Relaxed structures from a DFT study of an O vacancy in amorphous Ga-Zn oxide (Ga:Zn = 1:2)

They can include metastable forms and reference structures, such as a clean host or a free molecule. Learned potentials proposed many of the starting structures, and made any amorphous part.

A periodic cell (Ga24O83Zn48, charge +2), relaxed in r2SCAN:
155
Lattice="12.5407 0 0 0 12.5407 0 0 0 12.5407" pbc="T T T"
Zn 11.19 7.265 0.046
O 7.022 11.511 0.029
O 11.861 0.579 0.096
Zn 2.167 11.09 0.139
Ga 7.261 7.756 0.225
O 0.399 10.308 0.414
Zn 1 3.93 0.532
Ga 5.607 10.48 0.566
O 8.97 1.175 0.664
O 9.592 6.469 0.892
O 4.632 1.481 0.952
Ga 10.18 4.723 0.977
O 1.891 5.632 1.021
O 10.003 10.84 1.057
Ga 11.689 11.508 1.051
Zn 2.742 1.107 1.182
Zn 7.1 4.779 1.167
Ga 3.216 6.915 1.331
Zn 8.377 11.835 1.357
O 11.895 4.504 1.574
Zn 12.164 1.66 1.738
O 12.14 7.416 1.725
Zn 0.737 8.916 1.71
O 1.434 2.449 1.867
O 8.889 3.892 2.107
O 7.37 7.955 2.058
O 2.591 8.433 2.088
O 2.474 11.932 2.164
Ga 8.966 2.026 2.308
O 4.749 6.681 2.334
O 5.317 10.045 2.325
Zn 5.388 2.094 2.601
Ga 0.197 5.894 2.565
Zn 9.189 7.363 2.698
O 12.255 12.283 2.655
O 4.091 3.592 2.76
Ga 5.712 8.287 2.846
O 7.306 1.707 3.041
O 10.631 1.74 2.975
O 6.597 4.746 3.024
Zn 4.113 11.327 3.106
Ga 2.301 3.392 3.235
O 7.967 11.429 3.284
Ga 4.856 5.139 3.416
O 0.579 9.739 3.497
O 1.487 4.98 3.58
Ga 1.26 11.478 3.561
O 5.091 0.371 3.846
O 9.866 8.823 3.78
Ga 8.182 4.516 3.895
Zn 2.399 8.895 3.962
Ga 6.943 0.191 4.063
O 9.211 5.958 4.058
Ga 11.26 0.44 4.198
O 12.198 6.672 4.321
Zn 11.73 8.602 4.255
Ga 9.004 10.293 4.381
O 2.878 10.742 4.517
O 5.333 8.324 4.625
O 2.482 2.465 4.826
O 4.167 5.404 5.049
O 10.322 11.492 4.955
O 0.426 12.38 5.056
Zn 1.277 5.972 5.247
Zn 4.085 1.221 5.289
Zn 10.626 6.075 5.348
O 8.175 3.444 5.388
O 2.217 7.737 5.504
O 10.76 1.424 5.718
Zn 4.19 7.196 5.696
O 7.395 0.614 5.809
Zn 1.26 1.365 5.893
O 5.091 2.729 5.941
Zn 3.458 3.874 5.985
Zn 6.209 9.3 6.004
O 8.079 10.032 6
Zn 10.018 3.104 6.15
Ga 6.851 2.437 6.236
O 11.362 4.484 6.23
O 12.221 9.169 6.174
Zn 11.97 11.062 6.212
Zn 9.429 0.19 6.263
Zn 3.386 11.073 6.354
O 2.932 0.449 6.667
O 1.79 4.818 6.797
O 5.334 10.875 6.803
Ga 1.368 8.634 6.909
O 9.938 6.876 7.027
Zn 8.581 8.31 7.142
Zn 7.112 11.61 7.35
Ga 0.168 3.976 7.374
O 0.587 2.209 7.467
O 6.731 8.05 7.452
O 3.983 7.084 7.592
Zn 11.275 8.169 7.593
O 2.21 10.089 7.555
O 11.354 11.7 7.9
O 8.778 -0.001 8.076
O 6.868 2.214 8.095
O 9.535 3.196 8.08
O 0.534 7.479 8.108
Zn 10.011 5.159 8.243
Zn 2.639 5.966 8.17
Zn 12.065 0.877 8.42
Ga 2.687 0.852 8.465
O 9.792 9.262 8.52
Ga 5.458 7.438 8.598
Zn 4.951 10.641 8.72
Ga 8.581 1.826 8.751
O 3.406 2.473 8.938
Ga 9.907 11.117 8.857
O 11.887 4.628 8.961
Zn 5.263 2.149 9.062
O 1.189 0.165 9.306
Zn 1.956 10.86 9.329
O 3.724 12 9.26
O 6.801 11.121 9.417
Zn 0.248 6.213 9.562
O 5.882 6.048 9.708
O 5.011 8.928 9.651
O 9.338 6.116 9.798
O 2.147 5.396 9.873
O 11.38 1.575 10.092
Zn 9.712 7.957 10.058
Zn 2.605 3.553 10.386
Zn 7.626 5.93 10.411
O 8.417 1.451 10.542
Zn 11.536 3.447 10.519
Zn 6.757 9.514 10.52
O 9.66 11.434 10.627
O 5.52 1.223 10.786
O 2.006 9.659 10.809
Zn 7.125 12.447 10.822
Zn 0.666 1.112 11.11
Zn 4.002 12.53 11.125
Zn 0.312 8.984 11.21
Zn 10.341 0.532 11.349
O 0.879 3.165 11.335
O 0.185 6.929 11.333
O 10.963 8.772 11.314
Zn 3.833 8.936 11.254
Zn 4.921 5.712 11.371
O 8.26 8.575 11.374
O 4.225 3.902 11.504
Zn 1.928 6.216 11.633
O 9.998 3.702 11.947
Zn 9.596 10 11.931
O 2.282 0.425 11.96
Ga 8.533 2.555 12.005
O 3.645 7.096 12.041
Ga 5.247 2.518 12.121
O 4.071 10.843 12.173
O 6.821 6.026 12.274
O 5.831 8.842 12.281
O 6.922 3.236 12.521

A periodic cell (Ga24O83Zn48, charge +2), relaxed in HSE06:
155
Lattice="12.5407 0 0 0 12.5407 0 0 0 12.5407" pbc="T T T"
O 7.013 11.516 0.038
O 11.867 0.558 0.099
Zn 11.205 7.257 0.057
Zn 2.16 11.091 0.117
Ga 7.25 7.767 0.22
O 0.401 10.294 0.425
Zn 1.006 3.929 0.552
Ga 5.602 10.482 0.567
O 8.966 1.181 0.674
O 9.611 6.456 0.909
O 4.63 1.506 0.952
Ga 10.181 4.713 0.989
O 1.94 5.604 0.991
O 10.002 10.842 1.044
Ga 11.69 11.492 1.053
Zn 2.745 1.102 1.183
Zn 7.112 4.781 1.16
Ga 3.221 6.908 1.323
Zn 8.378 11.831 1.357
O 11.894 4.505 1.583
Zn 12.171 1.631 1.742
O 12.172 7.401 1.725
Zn 0.757 8.908 1.722
O 1.434 2.443 1.877
O 7.355 7.96 2.049
O 8.894 3.889 2.123
O 2.6 8.412 2.102
O 2.469 11.936 2.171
Ga 8.97 2.028 2.313
O 4.751 6.681 2.329
O 5.307 10.044 2.32
Zn 5.391 2.092 2.602
Ga 0.161 5.885 2.594
Zn 9.164 7.363 2.707
O 12.246 12.265 2.656
O 4.086 3.591 2.772
Ga 5.701 8.29 2.844
O 7.314 1.709 3.048
O 10.632 1.724 2.968
O 6.591 4.741 3.014
Zn 4.109 11.334 3.111
Ga 2.297 3.397 3.233
O 7.965 11.438 3.292
Ga 4.854 5.14 3.402
O 0.584 9.736 3.501
O 1.479 4.985 3.569
Ga 1.257 11.476 3.558
O 9.862 8.83 3.771
O 5.097 0.376 3.852
Ga 8.164 4.515 3.9
Zn 2.401 8.899 3.969
Ga 6.946 0.2 4.068
O 9.18 5.96 4.068
Ga 11.254 0.434 4.197
O 12.177 6.664 4.329
Zn 11.726 8.605 4.252
Ga 9.001 10.295 4.377
O 2.875 10.747 4.516
O 5.329 8.325 4.622
O 2.482 2.474 4.822
O 4.167 5.402 5.033
O 10.318 11.49 4.952
O 0.422 12.388 5.044
Zn 1.277 5.978 5.238
Zn 4.088 1.235 5.292
O 8.16 3.449 5.392
Zn 10.6 6.068 5.352
O 2.215 7.737 5.512
O 10.736 1.422 5.699
Zn 4.194 7.186 5.694
O 7.388 0.62 5.813
Zn 1.264 1.367 5.888
O 5.093 2.732 5.959
Zn 3.461 3.878 5.968
Zn 6.213 9.298 6.001
O 8.077 10.031 5.989
Ga 6.849 2.442 6.248
Zn 10.008 3.096 6.158
O 11.34 4.485 6.245
O 12.224 9.178 6.17
Zn 11.965 11.07 6.206
Zn 9.425 0.182 6.263
Zn 3.38 11.074 6.355
O 2.933 0.453 6.666
O 1.776 4.82 6.792
O 5.331 10.869 6.806
Ga 1.36 8.634 6.908
O 9.938 6.887 7.025
Zn 8.578 8.311 7.138
O 0.567 2.214 7.448
Ga 0.156 3.978 7.371
O 6.73 8.044 7.444
Zn 7.104 11.616 7.351
O 3.999 7.06 7.588
Zn 11.271 8.181 7.583
O 2.21 10.082 7.551
O 11.348 11.71 7.893
O 6.866 2.217 8.102
O 9.522 3.187 8.085
O 0.524 7.502 8.117
O 8.776 12.538 8.078
Zn 10.012 5.156 8.246
Zn 2.646 5.951 8.157
Zn 12.074 0.879 8.429
Ga 2.697 0.846 8.463
O 9.79 9.268 8.518
Ga 5.466 7.43 8.59
Zn 4.957 10.636 8.721
Ga 8.573 1.82 8.757
O 3.404 2.465 8.94
Ga 9.91 11.118 8.851
O 11.893 4.63 8.963
Zn 5.264 2.172 9.078
O 1.2 0.173 9.302
Zn 1.958 10.863 9.318
O 3.725 11.996 9.257
O 6.795 11.13 9.424
Zn 0.264 6.215 9.557
O 5.017 8.918 9.643
O 5.893 6.045 9.698
O 9.331 6.124 9.787
O 2.156 5.399 9.865
O 11.391 1.576 10.101
Zn 9.7 7.964 10.06
Zn 2.611 3.559 10.388
Zn 7.629 5.917 10.418
O 8.421 1.452 10.547
Zn 11.552 3.446 10.524
Zn 6.752 9.519 10.52
O 9.686 11.429 10.618
O 5.516 1.231 10.792
O 1.999 9.68 10.812
Zn 7.115 12.454 10.833
Zn 0.672 1.118 11.115
Zn 4.001 12.53 11.122
Zn 3.831 8.944 11.242
Zn 0.314 8.974 11.216
Zn 10.355 0.524 11.344
O 0.888 3.17 11.346
O 0.203 6.933 11.33
O 10.961 8.751 11.321
Zn 4.926 5.722 11.358
O 8.252 8.579 11.376
O 4.248 3.904 11.482
Zn 1.944 6.216 11.628
Zn 9.608 9.996 11.92
O 2.285 0.425 11.96
Ga 8.539 2.551 12.011
O 9.997 3.7 11.961
O 3.655 7.108 12.037
Ga 5.256 2.527 12.122
O 4.074 10.846 12.172
O 6.828 6.035 12.274
O 5.832 8.855 12.276
O 6.932 3.24 12.515

A periodic cell (Ga24O83Zn48, charge +2), relaxed in r2SCAN:
155
Lattice="12.5407 0 0 0 12.5407 0 0 0 12.5407" pbc="T T T"
O 11.734 0.668 0.041
Zn 11.239 7.224 0.141
Zn 2.15 11.103 0.141
Ga 7.208 7.765 0.206
O 6.81 3.101 0.427
O 0.346 10.389 0.424
Zn 1.087 3.952 0.524
O 8.903 1.325 0.641
Ga 5.566 10.478 0.596
O 9.627 6.42 0.891
O 4.559 1.45 0.95
Ga 10.217 4.681 1.003
O 1.885 5.69 1.031
Ga 11.701 11.653 1.029
Zn 2.687 1.1 1.189
Zn 7.089 4.837 1.244
Zn 8.229 12.143 1.189
O 9.967 10.953 1.308
Ga 3.215 6.982 1.36
O 11.945 4.468 1.596
Zn 12.11 1.806 1.696
Zn 0.691 8.978 1.697
O 12.215 7.399 1.774
O 1.451 2.484 1.872
O 7.389 7.969 2.044
O 2.561 8.525 2.042
O 8.905 3.968 2.182
O 2.468 11.917 2.155
Ga 8.936 2.114 2.298
O 4.701 6.763 2.441
O 5.312 10.046 2.362
Zn 5.473 2.109 2.502
Ga 0.29 5.862 2.564
O 12.298 12.419 2.613
Zn 9.177 7.264 2.679
O 4.175 3.615 2.752
Ga 5.782 8.314 2.913
O 10.611 1.82 2.987
O 7.32 1.748 3.116
O 6.641 4.916 3.123
Zn 4.1 11.347 3.117
O 7.939 11.482 3.059
Ga 2.385 3.388 3.224
Ga 9.537 10.516 3.208
Ga 4.873 5.171 3.458
O 9.974 8.812 3.507
O 0.52 9.795 3.485
Ga 1.234 11.524 3.539
O 1.609 4.993 3.574
O 5.119 0.349 3.832
Zn 2.352 8.942 3.914
Ga 6.97 0.166 4.035
Ga 8.203 4.546 3.976
O 9.258 5.976 4.133
Ga 11.246 0.521 4.189
Zn 11.754 8.511 4.233
O 12.274 6.616 4.339
O 2.846 10.766 4.521
O 10.363 11.432 4.596
O 5.543 8.326 4.727
O 2.556 2.469 4.815
O 0.397 12.42 5.042
O 4.191 5.407 5.103
Zn 4.149 1.234 5.268
Zn 1.377 5.95 5.255
Zn 10.752 5.856 5.325
O 8.188 3.432 5.44
O 2.274 7.767 5.44
Zn 4.231 7.225 5.66
O 7.365 0.542 5.798
O 10.569 1.24 5.785
Zn 1.326 1.36 5.846
O 5.13 2.714 6.029
Zn 3.511 3.864 6.05
O 11.51 4.217 6.066
O 12.26 9.138 6.142
Zn 11.938 11.027 6.112
Ga 6.895 2.351 6.22
Zn 10.019 2.99 6.216
Zn 9.393 12.37 6.219
Zn 6.15 9.261 6.261
Zn 3.379 11.101 6.347
O 2.975 0.468 6.659
O 1.85 4.802 6.822
O 5.334 10.879 6.842
Ga 1.435 8.652 6.863
O 10.13 6.639 7.024
Ga 0.232 3.913 7.356
O 0.662 2.136 7.468
Zn 11.374 8.045 7.526
O 8.62 11.2 7.451
O 4.001 7.222 7.564
O 6.845 8.097 7.606
O 2.245 10.097 7.57
Zn 6.889 11.961 7.605
Zn 8.621 7.57 7.827
O 11.278 11.653 7.802
O 0.699 7.377 8.003
O 6.855 1.873 8.082
O 9.457 3.327 8.07
Zn 2.616 6.103 8.14
Zn 10.065 5.142 8.345
Zn 12.018 0.802 8.352
Ga 2.6 0.916 8.438
O 10.022 8.94 8.646
Ga 5.427 7.497 8.666
Ga 9.896 10.805 8.734
Zn 4.838 10.689 8.77
O 3.372 2.523 8.915
O 11.926 4.605 8.94
Zn 5.216 2.148 9.063
Ga 8.244 2.57 9.136
O 1.14 0.136 9.271
Zn 1.936 10.883 9.342
O 3.678 12.098 9.279
Zn 0.288 6.201 9.528
O 9.026 6.373 9.516
O 6.625 11.284 9.513
O 5.769 6.09 9.721
O 5 9.002 9.686
O 2.185 5.479 9.871
O 11.466 1.625 10.011
Zn 2.614 3.628 10.365
O 7.554 3.683 10.415
Zn 7.516 5.585 10.401
Zn 9.752 7.922 10.358
O 8.518 1.331 10.544
O 9.784 11.325 10.51
Zn 11.553 3.458 10.581
Zn 6.739 9.65 10.582
Zn 7.035 0.061 10.844
O 5.464 1.336 10.835
O 1.961 9.677 10.827
Zn 10.299 0.564 11.111
Zn 0.636 1.136 11.067
Zn 3.967 0.06 11.157
O 0.898 3.21 11.331
O 0.133 6.961 11.28
Zn 0.256 9.036 11.253
Zn 3.81 8.97 11.282
Zn 4.883 5.755 11.396
O 8.234 8.701 11.462
O 4.148 3.969 11.596
Zn 1.9 6.289 11.637
O 10.931 8.825 11.591
Ga 8.35 2.723 11.9
O 2.208 0.434 11.958
O 10.024 3.689 11.979
Zn 9.551 10.126 12.013
O 3.612 7.147 12.071
Ga 5.193 2.607 12.199
O 4.051 10.886 12.184
O 6.789 6.025 12.313
O 5.771 8.85 12.299
O 6.985 11.464 12.482

A periodic cell (Ga24O83Zn48, charge +2), relaxed in HSE06:
155
Lattice="12.5407 0 0 0 12.5407 0 0 0 12.5407" pbc="T T T"
O 11.739 0.644 0.044
Zn 2.142 11.105 0.12
Zn 11.246 7.232 0.158
Ga 7.203 7.772 0.205
O 6.821 3.104 0.417
O 0.345 10.376 0.432
Zn 1.081 3.951 0.542
O 8.898 1.325 0.647
Ga 5.564 10.479 0.595
O 9.64 6.415 0.909
O 4.56 1.468 0.952
Ga 10.216 4.678 1.013
O 1.901 5.682 1.02
Ga 11.699 11.635 1.032
Zn 2.691 1.095 1.188
Zn 7.094 4.837 1.236
Zn 8.224 12.143 1.195
O 9.962 10.95 1.31
Ga 3.215 6.976 1.358
O 11.943 4.482 1.6
Zn 12.116 1.77 1.7
Zn 0.715 8.979 1.712
O 12.239 7.401 1.775
O 1.449 2.478 1.88
O 7.374 7.97 2.04
O 2.574 8.509 2.061
O 8.912 3.964 2.196
O 2.462 11.92 2.16
Ga 8.94 2.115 2.297
O 4.703 6.757 2.431
O 5.307 10.047 2.357
Zn 5.47 2.111 2.506
Ga 0.277 5.862 2.572
O 12.289 12.4 2.614
Zn 9.157 7.268 2.692
O 4.164 3.615 2.76
Ga 5.768 8.315 2.906
O 10.613 1.804 2.981
O 7.325 1.744 3.11
O 6.634 4.9 3.112
Zn 4.098 11.354 3.118
O 7.94 11.489 3.072
Ga 2.377 3.391 3.226
Ga 9.533 10.52 3.207
Ga 4.871 5.169 3.446
O 9.967 8.819 3.505
O 0.528 9.795 3.494
Ga 1.234 11.523 3.539
O 1.598 4.994 3.566
O 5.121 0.355 3.837
Zn 2.356 8.95 3.927
Ga 6.967 0.177 4.036
Ga 8.186 4.543 3.978
O 9.226 5.977 4.142
Ga 11.244 0.517 4.19
Zn 11.751 8.516 4.228
O 12.257 6.613 4.336
O 2.847 10.774 4.521
O 10.359 11.433 4.592
O 5.525 8.324 4.716
O 2.551 2.474 4.814
O 0.397 12.428 5.031
O 4.193 5.403 5.087
Zn 1.366 5.953 5.246
Zn 4.147 1.248 5.271
Zn 10.733 5.855 5.318
O 8.176 3.43 5.437
O 2.267 7.766 5.448
Zn 4.224 7.21 5.66
O 7.355 0.548 5.8
O 10.558 1.236 5.773
Zn 1.328 1.361 5.853
O 5.131 2.719 6.032
Zn 3.507 3.869 6.035
O 11.493 4.226 6.072
O 12.261 9.145 6.14
Zn 11.932 11.036 6.111
Ga 6.891 2.358 6.23
Zn 10.015 2.984 6.217
Zn 6.153 9.243 6.246
Zn 9.372 12.375 6.194
Zn 3.376 11.1 6.349
O 2.978 0.469 6.662
O 1.835 4.809 6.817
O 5.338 10.859 6.843
Ga 1.424 8.652 6.863
O 10.132 6.647 7.018
Ga 0.219 3.92 7.35
O 0.64 2.149 7.451
Zn 11.367 8.055 7.517
O 8.636 11.212 7.454
O 4.009 7.204 7.563
O 6.843 8.083 7.592
O 2.247 10.087 7.566
Zn 6.894 11.926 7.601
Zn 8.622 7.565 7.822
O 11.295 11.652 7.811
O 0.692 7.393 8.014
O 6.856 1.908 8.086
O 9.457 3.329 8.07
Zn 2.607 6.104 8.134
Zn 10.068 5.146 8.335
Zn 12.033 0.807 8.359
Ga 2.628 0.903 8.444
O 10.02 8.949 8.641
Ga 5.432 7.486 8.658
Ga 9.909 10.811 8.73
Zn 4.847 10.673 8.769
O 3.377 2.511 8.927
O 11.927 4.611 8.94
Zn 5.229 2.179 9.085
Ga 8.25 2.577 9.139
O 1.159 0.149 9.268
Zn 1.934 10.884 9.331
O 3.682 12.08 9.279
Zn 0.3 6.199 9.532
O 9.025 6.378 9.507
O 6.625 11.283 9.514
O 5.774 6.086 9.714
O 5.006 8.986 9.682
O 2.191 5.483 9.871
O 11.473 1.622 10.019
Zn 9.734 7.938 10.347
Zn 2.621 3.633 10.37
O 7.573 3.684 10.42
Zn 7.519 5.584 10.394
O 8.521 1.336 10.544
O 9.792 11.321 10.506
Zn 11.568 3.454 10.581
Zn 6.731 9.649 10.586
Zn 7.038 0.061 10.844
O 5.466 1.337 10.841
O 1.954 9.693 10.829
Zn 10.304 0.559 11.105
Zn 0.642 1.14 11.071
Zn 3.97 0.054 11.154
O 0.906 3.215 11.342
O 0.142 6.967 11.281
Zn 0.254 9.026 11.257
Zn 3.807 8.975 11.275
Zn 4.89 5.762 11.392
O 8.228 8.705 11.466
O 4.17 3.967 11.584
Zn 1.906 6.292 11.637
O 10.926 8.81 11.59
Ga 8.362 2.722 11.902
O 2.214 0.434 11.958
O 10.028 3.688 11.993
Zn 9.558 10.119 12.007
O 3.616 7.153 12.074
Ga 5.204 2.607 12.2
O 4.053 10.884 12.186
O 6.797 6.035 12.312
O 5.774 8.858 12.298
O 6.977 11.471 12.49

A periodic cell (Ga24O83Zn48, charge +2), relaxed in r2SCAN:
155
Lattice="12.5407 0 0 0 12.5407 0 0 0 12.5407" pbc="T T T"
Zn 11.173 7.245 0.038
O 6.998 11.508 0.024
O 11.867 0.573 0.12
Ga 7.254 7.739 0.214
Zn 2.182 11.103 0.22
O 0.415 10.298 0.397
Zn 0.977 3.936 0.536
Ga 5.583 10.466 0.545
O 8.971 1.16 0.629
O 4.615 1.484 0.938
O 9.57 6.463 0.889
Ga 10.156 4.717 0.975
O 1.902 5.612 0.994
O 10.007 10.842 1.065
Ga 11.702 11.495 1.057
Zn 2.732 1.123 1.181
Zn 7.078 4.766 1.151
Ga 3.209 6.9 1.31
Zn 8.355 11.81 1.359
O 11.87 4.503 1.582
O 12.119 7.408 1.715
Zn 0.726 8.896 1.702
Zn 12.155 1.655 1.762
O 1.419 2.451 1.868
O 7.351 7.939 2.046
O 8.875 3.866 2.092
O 2.586 8.422 2.063
O 2.482 11.927 2.162
Ga 8.963 1.997 2.288
O 4.739 6.667 2.318
O 5.285 10.027 2.299
Zn 5.375 2.094 2.585
Ga 0.139 5.899 2.588
Zn 9.164 7.363 2.705
O 12.284 12.268 2.663
O 4.072 3.592 2.76
Ga 5.693 8.278 2.827
O 7.296 1.694 3.009
O 10.612 1.693 2.977
O 6.584 4.729 3.013
Zn 4.128 11.332 3.113
Ga 2.282 3.407 3.229
O 7.89 11.404 3.264
Ga 4.846 5.136 3.413
O 0.585 9.713 3.491
O 1.459 4.995 3.567
Ga 1.276 11.449 3.565
O 5.059 0.397 3.824
O 9.818 8.827 3.788
Ga 8.172 4.486 3.881
Zn 2.413 8.874 3.937
O 9.201 5.931 4.038
Ga 6.925 0.202 4.061
Ga 11.266 0.374 4.194
O 12.165 6.691 4.329
Zn 11.681 8.657 4.276
Ga 8.973 10.323 4.378
O 2.895 10.713 4.511
O 5.3 8.32 4.604
O 2.446 2.486 4.823
O 10.276 11.51 4.902
O 4.152 5.407 5.045
O 0.474 12.327 5.079
Zn 1.245 5.97 5.238
Zn 4.066 1.245 5.278
Zn 10.595 6.069 5.346
O 8.166 3.409 5.371
O 2.208 7.729 5.492
O 10.933 1.436 5.717
Zn 4.183 7.19 5.7
O 7.259 0.618 5.811
Zn 1.204 1.397 5.87
O 5.054 2.752 5.964
Zn 3.43 3.884 5.988
Zn 6.176 9.286 5.988
O 8.039 10.039 5.999
Zn 10.005 3.038 6.113
Ga 6.819 2.422 6.229
O 11.319 4.475 6.245
O 12.177 9.155 6.175
Zn 3.376 11.094 6.351
Zn 9.903 0.025 6.494
Zn 12.537 11.038 6.503
O 2.906 0.463 6.649
O 1.765 4.834 6.793
O 5.294 10.854 6.789
Ga 1.326 8.58 6.879
O 9.906 6.875 7.02
Zn 8.552 8.314 7.134
Zn 7.157 11.64 7.175
Ga 0.146 3.977 7.372
O 6.701 8.014 7.41
O 1.853 10.274 7.39
O 0.618 2.22 7.5
O 3.917 7.172 7.599
Zn 11.242 8.162 7.581
O 11.311 11.741 7.851
O 6.854 2.24 8.096
O 9.551 3.146 8.053
O 0.519 7.471 8.116
O 8.787 12.525 8.061
Zn 9.992 5.125 8.214
Zn 2.616 5.986 8.165
Ga 2.654 0.861 8.444
Zn 12.06 0.925 8.464
O 9.774 9.257 8.528
Ga 5.429 7.467 8.587
Ga 8.558 1.806 8.728
Zn 5.034 10.706 8.723
O 3.389 2.461 8.945
Ga 9.879 11.095 8.891
Zn 5.247 2.16 9.047
O 11.865 4.617 8.963
O 3.68 11.966 9.222
O 1.166 0.158 9.301
Zn 1.936 10.855 9.315
O 6.852 11.119 9.417
Zn 0.227 6.194 9.565
O 5.02 8.964 9.633
O 5.845 6.062 9.682
O 9.309 6.094 9.769
O 2.131 5.386 9.858
O 11.363 1.57 10.132
Zn 9.7 7.928 10.06
Zn 2.585 3.548 10.384
Zn 7.592 5.922 10.373
O 8.394 1.446 10.524
Zn 11.519 3.45 10.532
Zn 6.769 9.521 10.526
O 1.991 9.572 10.695
O 9.701 11.425 10.655
O 5.485 1.201 10.766
Zn 7.101 12.453 10.822
Zn 0.651 1.109 11.134
Zn 3.963 12.511 11.094
Zn 3.816 8.928 11.216
Zn 0.307 8.96 11.188
O 0.864 3.162 11.34
O 0.168 6.9 11.336
O 10.959 8.753 11.305
Zn 10.318 0.537 11.403
Zn 4.905 5.708 11.355
O 8.267 8.565 11.379
O 4.22 3.895 11.476
Zn 1.923 6.205 11.62
O 9.981 3.702 11.94
Zn 9.604 9.98 11.948
O 2.269 0.415 11.963
Ga 8.516 2.554 11.984
O 3.637 7.097 12.019
Ga 5.229 2.506 12.099
O 4.039 10.818 12.149
O 6.807 6.011 12.251
O 5.83 8.832 12.261
O 6.904 3.222 12.506

A periodic cell (Ga24O83Zn48, charge +2), relaxed in HSE06:
155
Lattice="12.5407 0 0 0 12.5407 0 0 0 12.5407" pbc="T T T"
O 6.987 11.518 0.042
O 11.877 0.55 0.126
Zn 11.194 7.233 0.051
Ga 7.246 7.749 0.212
Zn 2.176 11.106 0.212
O 0.419 10.281 0.415
Ga 5.579 10.469 0.55
O 8.973 1.166 0.63
Zn 0.983 3.94 0.557
O 4.609 1.515 0.936
O 1.99 5.561 0.944
O 9.591 6.452 0.906
Ga 10.153 4.707 0.984
Zn 7.084 4.766 1.144
O 10.009 10.842 1.053
Ga 11.705 11.477 1.062
Zn 2.732 1.12 1.181
Ga 3.221 6.892 1.296
Zn 8.359 11.803 1.359
O 11.864 4.502 1.594
O 12.156 7.384 1.717
Zn 0.746 8.882 1.718
Zn 12.162 1.628 1.767
O 1.416 2.446 1.879
O 7.338 7.944 2.041
O 8.878 3.862 2.106
O 2.595 8.394 2.077
O 2.474 11.929 2.167
Ga 8.966 1.998 2.286
O 4.745 6.669 2.311
O 5.276 10.029 2.299
Zn 5.375 2.097 2.584
Ga 0.074 5.886 2.639
Zn 9.139 7.363 2.716
O 12.276 12.249 2.669
O 4.065 3.593 2.774
Ga 5.683 8.281 2.825
O 7.302 1.698 3.005
O 10.61 1.673 2.967
O 6.575 4.721 3.002
Zn 4.123 11.34 3.115
Ga 2.274 3.416 3.225
O 7.893 11.417 3.272
Ga 4.843 5.139 3.398
O 0.591 9.708 3.498
O 1.442 5.002 3.552
Ga 1.272 11.444 3.566
O 5.062 0.404 3.824
O 9.812 8.836 3.782
Ga 8.153 4.482 3.881
Zn 2.418 8.877 3.942
O 9.171 5.93 4.045
Ga 6.925 0.216 4.057
Ga 11.258 0.366 4.192
O 12.135 6.683 4.349
Zn 11.674 8.666 4.278
Ga 8.97 10.328 4.376
O 2.891 10.718 4.509
O 5.293 8.32 4.599
O 2.441 2.497 4.818
O 10.276 11.503 4.903
O 4.143 5.41 5.024
O 0.471 12.332 5.073
Zn 1.249 5.978 5.228
Zn 4.068 1.263 5.277
O 8.15 3.415 5.372
Zn 10.56 6.063 5.359
O 2.203 7.732 5.5
O 10.907 1.435 5.696
Zn 4.187 7.181 5.699
O 7.241 0.632 5.805
Zn 1.21 1.401 5.867
O 5.053 2.762 5.971
Zn 3.428 3.89 5.969
Zn 6.175 9.281 5.984
O 8.031 10.042 5.987
Zn 9.992 3.033 6.122
Ga 6.812 2.432 6.237
O 12.175 9.162 6.173
O 11.29 4.479 6.267
Zn 3.372 11.097 6.349
Zn 9.918 0.02 6.497
Zn 12.534 11.043 6.501
O 2.911 0.468 6.646
O 1.746 4.836 6.785
O 5.293 10.847 6.792
Ga 1.313 8.584 6.877
O 9.901 6.889 7.023
Zn 8.545 8.314 7.138
Zn 7.156 11.645 7.142
Ga 0.132 3.981 7.371
O 6.697 8.002 7.396
O 1.849 10.271 7.385
O 0.591 2.227 7.479
O 3.929 7.152 7.596
Zn 11.236 8.173 7.576
O 11.31 11.749 7.853
O 6.849 2.245 8.098
O 9.538 3.132 8.059
Zn 2.618 5.976 8.147
O 0.511 7.49 8.123
O 8.781 12.518 8.053
Zn 9.993 5.117 8.221
Ga 2.671 0.852 8.442
Zn 12.072 0.93 8.479
O 9.77 9.264 8.528
Ga 5.435 7.46 8.58
Ga 8.544 1.795 8.729
Zn 5.054 10.706 8.726
O 3.386 2.452 8.944
Ga 9.876 11.098 8.886
O 11.872 4.619 8.968
Zn 5.248 2.181 9.068
O 3.687 11.961 9.218
O 1.181 0.169 9.296
Zn 1.938 10.861 9.303
O 6.85 11.124 9.442
Zn 0.245 6.195 9.564
O 5.028 8.954 9.625
O 5.858 6.06 9.67
O 2.141 5.388 9.844
O 9.302 6.101 9.757
O 11.376 1.57 10.146
Zn 9.688 7.933 10.066
Zn 2.592 3.552 10.382
Zn 7.596 5.909 10.383
O 8.395 1.446 10.525
Zn 11.537 3.448 10.539
Zn 6.764 9.525 10.536
O 9.73 11.42 10.647
O 1.985 9.596 10.697
O 5.48 1.207 10.774
Zn 7.092 12.46 10.839
Zn 0.657 1.116 11.144
Zn 3.961 12.508 11.092
Zn 0.313 8.948 11.195
Zn 3.812 8.942 11.201
Zn 4.91 5.72 11.338
O 0.194 6.903 11.336
O 10.962 8.729 11.311
Zn 10.332 0.529 11.406
O 0.874 3.167 11.352
O 4.25 3.896 11.44
O 8.263 8.568 11.385
Zn 1.949 6.2 11.608
O 9.979 3.702 11.95
Zn 9.624 9.975 11.935
O 2.273 0.414 11.966
Ga 8.523 2.55 11.983
O 3.654 7.116 12.01
Ga 5.238 2.515 12.096
O 4.042 10.821 12.152
O 6.816 6.022 12.252
O 5.836 8.846 12.263
O 6.914 3.225 12.497
